Relaxed structures: Fm-3m TaC(100) on P4/mmm TiAl(001)

4 cells of TaC(100) on 5 of TiAl(001), with [01-1] along [120]; the film is strained by −0.4% and −0.4% in the plane and +0.3% along its normal. The learned potential PET-MAD placed the film on the substrate, for up to three pairs of terminations. DFT then relaxed up to 6 Å on each side of the interface, with the rest of the substrate held and the rest of the film rigid, and the same atoms of each slab alone.

The interface (15 Al, 24 C, 24 Ta and 15 Ti atoms), relaxed in r2SCAN+rVV10:
78
Lattice="2.8062 5.6124 0 -5.6124 2.8062 0 0 0 38.4" pbc="T T F"
Al -1.406 1.404 7.498
Al -4.212 4.21 7.498
Al -1.406 4.21 7.498
Al 1.4 4.21 7.498
Al -1.406 7.016 7.498
Ti -0.001 0 9.41
Ti -2.808 2.806 9.41
Ti -0.001 2.806 9.41
Ti -2.808 5.612 9.41
Ti -0.002 5.612 9.41
Al -1.405 1.403 11.449
Al -4.211 4.209 11.449
Al -1.405 4.209 11.449
Al 1.402 4.209 11.449
Al -1.405 7.015 11.449
Ti -5.607 2.806 13.455
Ti -2.815 2.806 13.455
Ti -0.002 2.813 13.455
Ti -2.808 5.612 13.472
Ti -0.001 5.605 13.455
Al -1.405 1.402 15.428
Al -4.208 4.249 15.502
Al -1.445 4.211 15.502
Al 1.442 4.206 15.502
Al -1.407 6.975 15.502
Ti 0.09 0.188 17.513
Ti -2.899 2.617 17.512
Ti -0.189 2.896 17.513
Ti 0.186 5.519 17.513
Ti -2.807 5.612 17.609
C -1.404 1.402 18.89
C -4.21 2.805 19.46
C -0.001 4.208 19.46
C -2.807 5.611 19.728
Ta 0.74 2.013 19.871
Ta -2.015 3.544 19.871
Ta 2.014 4.872 19.871
Ta -0.74 6.403 19.871
Ta -1.404 1.402 22.009
C 0.705 2.108 21.998
Ta -4.21 2.805 21.957
C -2.11 3.511 21.998
Ta -0.001 4.208 21.957
C 2.108 4.904 21.998
Ta -2.807 5.611 22.002
C -0.707 6.308 21.998
C -1.404 1.401 24.202
Ta 0.702 2.099 24.166
C -4.21 2.804 24.209
Ta -2.102 3.505 24.166
C -0.001 4.207 24.209
Ta 2.098 4.909 24.166
C -2.807 5.611 24.229
Ta -0.701 6.317 24.167
Ta -1.404 1.401 26.441
C 0.7 2.103 26.441
Ta -4.21 2.804 26.441
C -2.106 3.506 26.441
Ta -0.001 4.207 26.441
C 2.103 4.909 26.441
Ta -2.807 5.611 26.441
C -0.703 6.312 26.441
Ta 0.701 2.104 28.616
Ta -2.105 3.507 28.616
Ta 2.104 4.91 28.616
Ta -0.702 6.313 28.616
C -1.404 1.401 28.691
C -4.21 2.804 28.691
C -0.001 4.207 28.691
C -2.807 5.61 28.691
Ta -1.4 1.405 30.752
Ta -4.207 2.808 30.752
Ta 0.003 4.211 30.752
Ta -2.804 5.614 30.752
C 0.705 2.105 30.98
C -2.102 3.508 30.98
C 2.108 4.911 30.98
C -0.699 6.314 30.98

The strained slab of Fm-3m TaC(100) alone (24 C and 24 Ta atoms), relaxed in r2SCAN+rVV10:
48
Lattice="2.8062 5.6124 0 -5.6124 2.8062 0 0 0 25.6" pbc="T T F"
C -1.405 1.397 7.14
C -4.211 2.8 7.14
C -0.002 4.203 7.14
C -2.808 5.606 7.141
Ta 0.7 2.099 7.35
Ta -2.107 3.502 7.35
Ta 2.103 4.905 7.35
Ta -0.703 6.308 7.35
C 0.7 2.099 9.422
C -2.106 3.502 9.422
C 2.103 4.905 9.422
C -0.703 6.308 9.422
Ta -1.405 1.397 9.479
Ta -4.211 2.8 9.479
Ta -0.002 4.203 9.478
Ta -2.808 5.606 9.479
Ta 0.699 2.098 11.639
Ta -2.106 3.502 11.639
Ta 2.103 4.905 11.639
Ta -0.704 6.307 11.639
C -1.405 1.397 11.7
C -4.211 2.8 11.7
C -0.002 4.203 11.7
C -2.808 5.606 11.7
Ta -1.405 1.397 13.912
C 0.7 2.098 13.912
Ta -4.211 2.8 13.912
C -2.106 3.501 13.912
Ta -0.002 4.203 13.912
C 2.103 4.904 13.912
Ta -2.808 5.606 13.912
C -0.703 6.308 13.912
Ta 0.701 2.099 16.087
Ta -2.106 3.502 16.087
Ta 2.104 4.905 16.087
Ta -0.703 6.309 16.087
C -1.404 1.396 16.163
C -4.211 2.799 16.163
C -0.001 4.202 16.163
C -2.808 5.606 16.163
Ta -1.401 1.4 18.223
Ta -4.207 2.803 18.223
Ta 0.002 4.207 18.223
Ta -2.804 5.61 18.223
C 0.704 2.1 18.451
C -2.102 3.503 18.451
C 2.107 4.906 18.451
C -0.699 6.309 18.451
